Relaxed surfaces of Hf7TiO16 (P-1)

Miller indices refer to the conventional cell with roughly a = 8.4 Å, b = 8.5 Å, c = 9.5 Å, alpha = 111.0°, beta = 107.6°, gamma = 105.0°. A slab's termination, or an adsorbate's site, needn't be the most stable one. Unless it was free, the lattice is the bulk crystal's, which may come from another functional.

A (111) slab (56 Hf, 128 O and 8 Ti atoms), relaxed in r2SCAN:
192
Lattice="13.3947 0 0 6.3109 12.9579 0 0 0 26.8618" pbc="T T F"
O 14.723 12.617 7.45
O 4.835 6.127 7.479
O 11.344 6.075 7.524
O 7.994 12.587 7.498
O 4.612 0.465 7.942
O 14.435 6.934 7.918
O 7.795 6.972 7.935
O 11.22 0.335 7.951
O 9.858 3.602 8.008
O 3.111 3.756 8.026
O 6.279 10.239 7.99
O 12.98 10.287 8.022
O 6.764 1.575 8.435
O 13.409 1.565 8.39
Hf 3.092 5.988 8.362
O 16.587 8.109 8.44
Hf 6.226 12.431 8.382
Hf 12.896 12.466 8.427
Ti 9.852 6.137 8.471
O 9.924 8.043 8.509
Hf 11.397 2.316 8.635
O 6.155 3.958 8.577
O 12.796 3.953 8.595
Hf 14.619 8.885 8.643
O 9.317 10.429 8.577
O 16.006 10.541 8.572
Hf 4.75 2.404 8.651
Hf 7.92 8.865 8.67
Ti 15.918 12.48 8.705
Hf 8.105 3.077 8.902
Hf 14.728 3.051 8.942
Hf 6.229 5.994 8.885
Hf 12.876 5.963 8.926
Hf 17.919 9.607 8.944
Hf 9.33 12.492 8.927
Hf 11.213 9.576 8.967
O 12.667 8.142 9.417
O 9.488 1.55 9.454
O 2.81 1.666 9.516
O 5.995 8.167 9.461
O 8.267 5.067 9.585
O 14.885 5.053 9.621
O 11.379 11.55 9.644
O 18.167 11.504 9.706
O 4.282 5.799 9.949
O 10.944 5.89 9.949
O 14.207 12.287 9.913
O 7.439 12.287 9.965
O 4.977 2.146 10.607
O 11.698 2.134 10.612
O 14.862 8.644 10.594
O 8.217 8.63 10.655
O 7.776 2.834 10.973
O 14.414 2.84 10.96
O 10.879 9.286 11.013
O 17.614 9.306 10.999
O 13.135 6.191 11.138
O 6.463 6.206 11.163
O 9.628 12.722 11.204
O 16.321 12.71 11.335
Hf 9.777 1.881 11.534
Hf 6.251 8.403 11.549
Hf 12.902 8.388 11.53
Ti 3.127 1.926 11.556
O 3.202 3.821 11.697
O 9.931 3.961 11.69
Hf 14.675 4.832 11.744
Hf 7.983 4.865 11.718
O 13.066 10.398 11.701
O 6.39 10.405 11.802
Hf 11.105 11.327 11.775
Hf 17.813 11.361 11.751
Hf 4.517 5.463 11.935
Hf 11.224 5.503 11.962
O 15.98 6.359 12.007
O 9.28 6.482 12.019
Hf 7.706 12.001 11.958
Hf 14.403 11.96 11.955
O 12.451 12.869 11.984
O 19.154 12.883 12.086
Hf 6.275 1.907 12.191
Hf 12.992 1.921 12.223
Ti 9.378 8.335 12.226
Hf 16.143 8.394 12.236
O 6.015 4.088 12.512
O 9.181 10.581 12.535
O 12.769 4.122 12.557
O 15.867 10.543 12.604
O 8.255 1.033 12.745
O 1.643 1.095 12.693
O 4.734 7.457 12.711
O 11.423 7.497 12.733
O 4.321 1.732 13.016
O 7.622 8.205 13.044
O 11.08 1.777 13.116
O 14.223 8.164 13.059
O 8.179 4.486 13.745
O 14.939 4.53 13.846
O 17.948 11.015 13.818
O 11.347 11.056 13.802
O 11.004 5.229 14.117
O 14.148 11.723 14.129
O 4.222 5.168 14.168
O 7.442 11.763 14.151
O 6.491 2.14 14.305
O 13.245 2.174 14.35
O 16.39 8.639 14.327
O 9.704 8.677 14.258
Hf 6.268 4.341 14.639
Hf 9.428 10.826 14.626
Ti 16.193 10.885 14.636
Hf 12.985 4.356 14.671
O 6.416 6.338 14.776
O 16.291 12.738 14.843
Hf 1.348 0.799 14.927
Hf 8.036 0.759 14.9
O 13.12 6.351 14.878
Hf 4.47 7.219 14.904
Hf 11.168 7.261 14.906
O 9.59 12.861 14.855
Hf 4.585 1.431 15.118
Hf 11.277 1.398 15.144
Hf 7.758 7.86 15.111
Hf 14.465 7.893 15.086
O 5.786 8.815 15.06
O 9.329 2.302 15.172
O 2.663 2.441 15.165
O 12.505 8.822 15.161
Ti 2.738 4.336 15.306
Hf 9.482 4.381 15.328
Hf 5.925 10.818 15.313
Hf 12.668 10.832 15.332
O 9.249 6.51 15.527
O 6.125 0.072 15.723
O 12.796 0.056 15.699
O 15.943 6.498 15.658
O 14.692 9.934 15.848
O 4.846 3.422 15.902
O 11.483 3.428 15.889
O 7.956 9.914 15.863
O 17.353 10.59 16.206
O 7.562 4.128 16.25
O 14.282 4.117 16.255
O 10.708 10.576 16.268
O 8.316 0.372 16.913
O 1.583 0.463 16.912
O 4.737 6.934 16.896
O 11.363 6.933 16.949
O 4.375 1.209 17.241
O 7.403 7.716 17.156
O 14.191 7.67 17.218
O 10.993 1.196 17.277
O 3.055 4.596 17.346
O 9.772 4.713 17.407
O 6.181 11.053 17.401
O 12.904 11.078 17.445
Hf 6.384 0.299 17.936
Hf 4.532 3.211 17.92
Hf 16.241 6.729 17.935
Hf 7.652 9.613 17.918
Hf 14.358 9.644 17.895
Hf 13.031 0.268 17.976
Hf 11.154 3.186 17.96
Hf 7.863 3.946 18.227
Hf 14.51 3.858 18.21
Ti 9.653 6.74 18.156
Hf 10.951 10.335 18.219
Hf 17.651 10.355 18.192
O 6.464 2.31 18.267
O 13.104 2.304 18.285
O 9.565 8.679 18.29
O 16.254 8.791 18.285
Ti 9.408 0.125 18.391
O 12.495 4.687 18.427
Hf 12.675 6.754 18.434
O 8.984 11.111 18.422
O 15.646 11.178 18.353
Hf 2.773 0.274 18.5
O 5.85 4.697 18.472
Hf 5.95 6.789 18.48
O 2.754 2.506 18.836
O 12.591 8.934 18.84
O 9.402 2.661 18.854
O 14.648 5.797 18.92
O 8.039 5.928 18.911
O 5.897 8.981 18.872
O 17.776 12.248 18.927
O 11.136 12.286 18.944
O 7.916 0.188 19.337
O 1.03 0.136 19.383
O 4.182 6.633 19.364
O 10.847 6.603 19.412

A (11-3) slab (56 Hf, 128 O and 8 Ti atoms), relaxed in r2SCAN:
192
Lattice="13.3947 0 0 6.4745 12.971 0 0 0 27.0137" pbc="T T F"
O 12.951 10.83 7.541
O 3.076 4.343 7.555
O 9.747 4.398 7.606
O 12.115 6.299 7.62
O 6.266 10.851 7.574
O 6.732 3.489 8.036
O 13.532 3.48 8.005
O 16.704 10.007 8.006
O 1.643 0.25 8.11
O 9.885 10.021 8.051
O 8.217 0.174 8.15
O 4.772 6.677 8.152
Hf 11.589 4.486 8.399
O 14.573 8.813 8.434
Hf 14.72 10.927 8.424
O 11.349 2.37 8.504
Hf 4.8 4.441 8.459
Hf 7.999 11.121 8.456
O 11.913 0.007 8.635
O 4.552 2.276 8.556
O 8.522 6.661 8.638
Hf 6.586 1.546 8.744
Hf 13.33 1.573 8.721
O 11.654 12.944 8.741
O 15.216 6.448 8.798
Hf 16.534 8.064 8.754
O 7.794 8.999 8.772
Hf 13.259 7.277 8.883
Ti 9.512 8.288 8.881
Hf 11.588 10.894 8.949
Hf 10.029 0.878 9.034
Hf 15.121 4.403 8.992
Hf 8.413 4.462 9.003
Hf 18.28 10.956 9.013
Ti 3.349 0.889 9.093
Hf 6.523 7.383 9.052
O 11.656 8.589 9.379
O 1.938 2.266 9.517
O 8.595 2.351 9.497
O 5.093 8.822 9.558
O 6.471 5.424 9.693
O 9.605 11.964 9.719
O 13.037 5.352 9.774
O 16.325 11.865 9.752
O 13.527 10.969 10.014
O 6.776 11.253 10.048
O 3.655 4.538 10.062
O 10.298 4.735 10.07
O 6.395 1.833 10.686
O 13.093 1.846 10.667
O 9.555 8.359 10.688
O 16.301 8.351 10.719
O 3.636 1.135 11.036
O 10.31 1.104 11.073
O 6.836 7.635 11.096
O 13.497 7.605 11.078
O 11.346 10.665 11.196
O 8.171 4.226 11.286
O 14.843 4.236 11.268
O 17.986 10.758 11.352
Hf 11.552 8.525 11.543
Hf 1.655 2.073 11.615
Hf 8.357 2.078 11.612
Hf 4.832 8.559 11.674
O 14.666 12.966 11.709
Hf 6.671 5.586 11.843
Hf 13.308 5.577 11.83
O 4.689 6.525 11.775
O 11.301 6.482 11.828
Ti 16.484 12.017 11.822
Hf 9.849 12.07 11.821
O 1.471 0.053 11.853
Ti 10.154 4.972 11.919
Hf 13.337 11.441 11.975
Hf 6.597 11.475 12.042
O 5.359 4.058 12.141
O 11.92 4.081 12.074
Hf 3.396 4.942 12.056
O 8.523 10.538 12.083
O 15.311 10.575 12.099
Hf 11.793 2.04 12.289
Hf 5.095 2.066 12.321
Hf 8.323 8.54 12.349
Hf 15.02 8.514 12.323
O 8.631 6.341 12.579
O 15.296 6.369 12.597
O 11.825 12.815 12.562
O 18.58 12.893 12.61
O 3.167 2.943 12.8
O 9.854 2.977 12.786
O 6.365 9.446 12.839
O 13.097 9.452 12.755
O 13.712 2.299 13.14
O 10.264 8.724 13.134
O 7.03 2.139 13.166
O 16.943 8.692 13.279
O 16.403 12.436 13.735
O 6.447 6.019 13.848
O 13.159 5.859 13.874
O 9.687 12.405 13.879
O 3.623 5.18 14.228
O 10.31 5.215 14.214
O 13.586 11.683 14.174
O 6.853 11.677 14.259
O 4.846 1.816 14.435
O 11.575 1.789 14.417
O 14.766 8.235 14.404
O 8.126 8.314 14.452
Hf 8.381 6.092 14.692
Hf 15.078 6.118 14.725
Hf 11.628 12.589 14.665
Hf 18.325 12.615 14.69
O 8.118 4.099 14.873
O 14.952 4.077 14.939
O 11.428 10.591 14.931
O 18.035 10.553 14.914
Hf 10.08 3.216 14.957
Hf 6.614 9.687 15.039
Hf 13.354 9.654 14.972
Ti 3.323 3.186 15.095
O 8.788 1.633 15.239
O 2.175 1.675 15.185
Hf 6.805 2.572 15.17
Hf 13.563 2.58 15.184
O 12.006 8.104 15.161
Hf 10.102 9.059 15.193
Ti 16.862 9.112 15.192
O 5.285 8.163 15.305
Hf 15.119 12.569 15.339
Hf 5.12 6.079 15.402
Hf 11.822 6.084 15.399
Hf 8.399 12.603 15.471
O 5.305 3.932 15.727
O 12.028 3.922 15.746
O 15.359 10.371 15.662
O 8.605 10.463 15.818
O 6.641 0.522 15.917
O 13.374 0.553 15.936
O 16.561 7.054 15.941
O 9.84 7.023 15.978
O 7.081 6.325 16.327
O 13.778 6.311 16.347
O 10.396 12.769 16.325
O 17.045 12.778 16.294
O 3.178 3.423 16.944
O 9.821 3.62 16.952
O 13.175 9.876 16.966
O 6.424 10.16 16.999
O 13.835 2.806 17.24
O 7.005 2.734 17.321
O 10.346 9.165 17.295
O 17.02 9.264 17.262
O 4.881 5.807 17.517
O 11.538 5.892 17.496
O 14.858 12.307 17.456
O 8.295 12.54 17.634
Ti 10.128 7.269 17.92
Hf 6.953 0.775 17.962
Hf 5.064 3.696 18.011
Hf 11.75 3.754 18.021
Hf 16.842 7.28 17.98
Hf 15.066 10.173 18.001
Hf 13.613 0.881 18.131
Hf 8.363 10.234 18.065
Ti 10.439 12.841 18.133
O 11.655 1.71 18.215
O 12.157 12.13 18.242
Hf 10.337 0.094 18.26
Hf 6.89 6.611 18.27
Hf 13.541 6.585 18.293
O 8.297 8.184 18.273
O 4.954 1.497 18.376
O 14.958 8.151 18.379
O 15.522 5.788 18.509
O 8.925 5.882 18.458
Hf 1.888 3.672 18.615
Hf 8.677 3.716 18.555
Hf 11.952 10.007 18.557
Hf 5.23 10.202 18.589
O 18.772 12.316 18.579
O 8.704 1.481 18.862
O 11.834 7.907 18.904
O 5.26 7.984 18.863
O 6.745 4.669 18.977
O 13.339 4.678 19.008
O 10.066 11.108 18.963
O 16.642 11.121 19.008
O 1.361 1.859 19.394
O 3.73 3.759 19.408
O 13.685 10.277 19.439
O 10.4 3.815 19.458
O 7 10.299 19.473

A (1-31) slab (56 Hf, 128 O and 8 Ti atoms), relaxed in r2SCAN:
192
Lattice="14.413 0 0 6.0399 13.4036 0 0 0 25.9299" pbc="T T F"
O 7.19 3.42 7.619
O 14.32 3.449 7.593
O 10.219 10.115 7.622
O 17.296 10.062 7.651
O 11.397 2.847 7.93
O 9.419 5.365 7.948
O 7.333 9.413 7.898
O 19.637 11.798 7.931
O 4.209 2.737 7.951
O 16.656 5.09 8.014
O 5.864 6.277 8.02
O 14.608 9.448 7.958
O 12.466 11.988 7.963
O 8.679 12.789 8.132
O 12.841 6.111 8.179
O 15.816 12.786 8.187
Hf 7.471 5.165 8.542
Hf 14.629 5.113 8.615
Hf 6.975 11.338 8.649
Hf 10.531 11.805 8.561
Hf 17.737 11.881 8.623
O 12.039 0.529 8.707
Hf 11.13 4.782 8.666
Hf 14.205 11.419 8.667
Hf 6.163 2.25 8.803
Hf 13.331 2.179 8.754
Ti 3.684 4.462 8.797
Hf 9.229 8.871 8.837
Ti 16.434 9.033 8.79
Hf 2.853 1.357 8.889
Hf 10.133 1.435 8.873
Hf 5.923 8.115 8.876
Hf 13.189 8.161 8.944
O 4.798 0.563 9.224
O 15.072 7.254 9.224
O 0.8 1.43 9.261
O 8.106 1.463 9.306
O 7.867 7.302 9.317
O 11.109 8.121 9.301
O 3.818 8.211 9.294
O 5.825 3.997 9.718
O 13.075 3.957 9.744
O 8.925 10.658 9.748
O 16.167 10.652 9.749
O 2.816 3.253 9.907
O 5.999 10.002 9.932
O 13.177 10.015 9.902
O 10.111 3.348 9.968
O 3.623 5.626 10.356
O 6.705 12.385 10.41
O 10.86 5.659 10.478
O 13.958 12.394 10.459
O 7.991 5.022 10.599
O 15.178 5.018 10.636
O 11.029 11.744 10.624
O 18.228 11.873 10.646
O 10.237 0.746 10.805
O 2.799 0.752 10.831
O 5.823 7.434 10.824
O 13.078 7.471 10.863
O 13.211 1.61 10.965
O 6.224 1.735 11.023
O 9.231 8.458 11.087
O 16.401 8.455 11.107
Hf 0.735 0.759 11.335
Hf 8.094 0.787 11.344
Hf 3.824 7.437 11.285
Hf 4.724 0.295 11.419
Hf 11.068 7.472 11.413
Ti 9.906 4.272 11.546
Hf 7.739 6.952 11.465
Hf 14.959 6.98 11.476
Hf 5.691 11.026 11.634
Ti 11.867 0.258 11.711
Hf 6.516 3.848 11.705
Hf 13.637 3.829 11.744
Hf 2.61 4.29 11.682
Hf 9.559 10.501 11.729
Hf 12.878 10.986 11.665
Hf 16.723 10.518 11.753
O 15.5 2.819 12.043
O 8.43 2.877 12.041
O 11.414 9.539 12.045
O 18.613 9.581 12.067
O 4.49 3.785 12.195
O 11.606 3.808 12.204
O 14.741 10.537 12.277
O 7.583 10.571 12.27
O 9.533 6.204 12.47
O 16.752 6.219 12.499
O 12.528 12.96 12.507
O 19.734 12.985 12.526
O 6.652 5.593 12.697
O 13.849 5.564 12.712
O 9.692 12.32 12.709
O 16.936 12.301 12.745
O 4.231 1.249 13.185
O 11.476 1.23 13.221
O 7.318 7.986 13.218
O 14.516 7.957 13.233
O 1.434 0.565 13.404
O 8.64 0.59 13.422
O 4.416 7.331 13.431
O 11.634 7.346 13.46
O 6.426 3.013 13.653
O 13.584 2.979 13.66
O 9.562 9.742 13.726
O 16.677 9.765 13.735
O 2.555 3.969 13.863
O 9.754 4.011 13.885
O 5.668 10.731 13.887
O 12.737 10.673 13.889
Hf 4.444 3.031 14.177
Hf 11.609 3.049 14.201
Hf 18.557 9.26 14.248
Hf 7.531 9.721 14.186
Hf 14.652 9.702 14.225
Ti 9.3 13.292 14.219
Hf 15.476 2.524 14.296
Hf 8.29 2.564 14.265
Ti 11.261 9.278 14.384
Hf 10.099 6.077 14.517
Hf 6.209 6.57 14.453
Hf 13.428 6.598 14.465
Hf 16.443 13.255 14.511
Hf 2.931 6.113 14.645
Hf 6.019 12.791 14.595
Hf 13.073 12.763 14.586
O 4.767 5.095 14.823
O 11.936 5.092 14.843
O 14.943 11.815 14.907
O 7.956 11.94 14.965
O 8.09 6.079 15.067
O 15.344 6.116 15.106
O 10.931 12.804 15.125
O 18.368 12.798 15.099
O 2.94 1.677 15.283
O 10.138 1.806 15.306
O 5.99 8.532 15.294
O 13.176 8.527 15.331
O 7.21 1.156 15.471
O 14.462 1.165 15.52
O 10.308 7.89 15.452
O 17.544 7.924 15.573
O 7.99 3.535 16.028
O 15.169 3.548 15.998
O 11.057 10.202 15.962
O 18.351 10.296 16.023
O 5.001 2.898 16.181
O 12.242 2.892 16.182
O 8.092 9.593 16.185
O 15.342 9.553 16.212
O 2.937 5.339 16.636
O 10.059 5.429 16.629
O 13.3 6.248 16.613
O 13.061 12.087 16.624
O 6.096 6.296 16.706
O 5.955 12.12 16.669
O 16.369 12.987 16.706
Hf 7.979 5.389 16.986
Hf 18.314 12.193 17.041
Ti 4.733 4.517 17.14
Hf 11.938 4.679 17.093
Hf 15.245 5.435 17.053
Ti 17.483 9.088 17.133
Hf 15.004 11.3 17.127
Hf 11.035 12.115 17.057
Hf 7.836 11.371 17.176
O 9.129 13.021 17.223
Hf 3.43 1.669 17.307
Hf 6.963 2.131 17.263
Hf 14.192 2.212 17.281
Hf 6.539 8.436 17.314
Hf 10.038 8.768 17.264
Hf 10.637 1.745 17.369
Hf 13.697 8.385 17.388
O 5.351 0.764 17.742
O 12.489 0.761 17.798
O 8.326 7.439 17.75
O 15.304 7.273 17.91
O 4.512 8.46 17.916
O 8.702 1.562 17.966
O 1.53 1.752 17.999
O 6.559 4.102 17.972
O 13.834 4.137 18.032
O 11.748 8.185 17.982
O 9.77 10.702 18
O 16.958 10.813 17.979
O 10.948 3.435 18.308
O 3.871 3.488 18.279
O 6.848 10.101 18.337
O 13.978 10.13 18.311

A (01-2) slab (42 Hf, 96 O and 6 Ti atoms), relaxed in r2SCAN:
144
Lattice="8.4108 0 0 -1.1664 14.4501 0 0 0 29.4992" pbc="T T F"
O 2.646 8.049 7.68
O 3.12 1.025 7.76
O -0.129 12.946 7.89
O 0.507 5.682 7.992
O 2.937 4.326 8.242
O 2.384 11.738 8.2
Hf 2.025 9.748 8.531
Ti 2.572 2.535 8.619
Hf 1.558 13.544 8.647
Hf 2.244 6.283 8.653
O -0.085 10.027 8.682
O 0.562 2.799 8.754
Hf 7.409 11.919 9.324
Hf -0.367 4.702 9.431
O 1.78 0.772 9.84
O 5.89 4.5 9.762
O 1.221 8.054 9.774
O 5.305 11.716 9.77
O 6.613 13.818 9.776
O 7.266 6.583 9.871
Hf 8.245 1.336 10.029
Hf 7.672 8.583 10.056
O 3.689 2.47 10.165
O 3.161 9.754 10.169
O 5.626 8.398 10.308
O 0.629 12.446 10.329
O 6.166 1.15 10.351
O 3.381 6.799 10.43
O 1.33 5.201 10.471
O 2.73 13.855 10.625
Hf 5.345 6.294 10.655
Hf 4.785 13.502 10.702
O 7.681 3.137 10.967
O 7.141 10.389 10.984
Hf 5.478 2.94 11.088
Hf 4.986 10.169 11.133
Hf 2.738 1.217 11.587
Hf 2.204 8.395 11.553
O 4.233 4.728 11.908
O 0.469 1.044 12.032
O -0.108 8.303 12.029
O 3.819 11.886 11.973
Hf 1.745 12.259 12.002
Ti 2.218 4.955 12.081
O 1.354 10.25 12.111
O 1.964 3.083 12.159
O 6.257 6.246 12.416
O 4.504 1.647 12.509
O 3.962 8.887 12.494
O 5.723 13.477 12.463
O 0.4 4.882 12.944
O 1.901 6.834 12.924
Ti -0.518 10.174 12.936
O -0.221 12.04 12.931
Hf -0.037 2.894 13
O 1.254 14.094 12.984
O 6.284 3.31 13.092
O 5.837 10.517 13.147
Hf -0.379 6.717 13.382
Hf -0.925 13.908 13.44
Hf 5.148 5.045 13.828
Hf 4.636 12.265 13.896
O 7.437 1.248 14.224
O 3.007 4.8 14.197
O 6.858 8.414 14.207
O 2.433 12.035 14.18
Hf 4.828 8.905 14.327
Hf 5.375 1.684 14.36
O 4.499 6.871 14.445
O 3.927 14.075 14.474
O 0.352 9.995 14.606
O 0.992 2.782 14.735
O 6.927 5.547 14.764
O 6.4 12.784 14.893
O 2.825 8.704 15.025
O 3.42 1.457 15.054
Hf 2.544 6.644 15.139
Hf 1.924 13.873 15.172
O 4.912 3.529 15.302
O 0.481 7.081 15.275
O 4.319 10.744 15.32
O -0.106 14.365 15.292
Hf 2.116 10.513 15.603
Hf 2.77 3.284 15.672
Hf -0.113 1.612 16.117
Hf 7.677 8.87 16.059
O 1.634 5.019 16.407
O 0.915 12.261 16.352
Hf 7.955 5.434 16.499
O 5.498 8.684 16.516
O 6.018 1.495 16.576
O 7.518 3.447 16.555
O 6.973 10.739 16.568
Ti 7.27 12.605 16.563
O 3.414 6.682 16.99
O 1.029 9.301 17.036
O 2.79 13.892 17.005
O 1.662 2.083 17.084
O 5.955 5.245 17.34
Ti 5.701 3.374 17.418
O 5.398 12.529 17.388
O 8.027 0.026 17.471
O 7.449 7.284 17.468
Hf 5.007 10.519 17.497
O 2.933 10.893 17.526
O 3.685 3.6 17.591
Hf 5.18 7.111 17.912
Hf 4.548 14.384 17.947
Hf 2.44 5.389 18.411
Hf 1.766 12.61 18.367
O 0.237 5.191 18.533
O -0.389 12.39 18.515
Hf 2.573 2.035 18.844
Hf 1.967 9.277 18.797
O 4.022 8.924 18.874
O 6.588 3.127 19.029
O 4.537 1.53 19.069
O 1.752 7.178 19.148
O 6.123 10.333 19.17
O 1.126 14.38 19.191
O 4.229 5.858 19.335
O 3.591 13.025 19.33
Hf -0.92 14.196 19.444
Hf -0.327 6.993 19.47
O 0.652 1.746 19.628
O 6.698 0.275 19.725
O 2.029 3.828 19.738
O 6.138 7.556 19.659
O 0.139 8.961 19.724
O 1.447 11.063 19.73
Hf -0.125 3.627 20.068
Hf -0.657 10.86 20.175
O 7.357 5.529 20.745
Hf 5.674 2.046 20.846
O 6.837 12.752 20.817
Ti 5.346 5.793 20.881
Hf 5.194 9.235 20.853
Hf 4.727 13.031 20.968
O 4.981 4.002 21.257
O 4.368 11.041 21.299
O 7.411 2.646 21.507
O 6.881 9.833 21.609
O 4.798 7.303 21.739
O 5.272 0.279 21.819
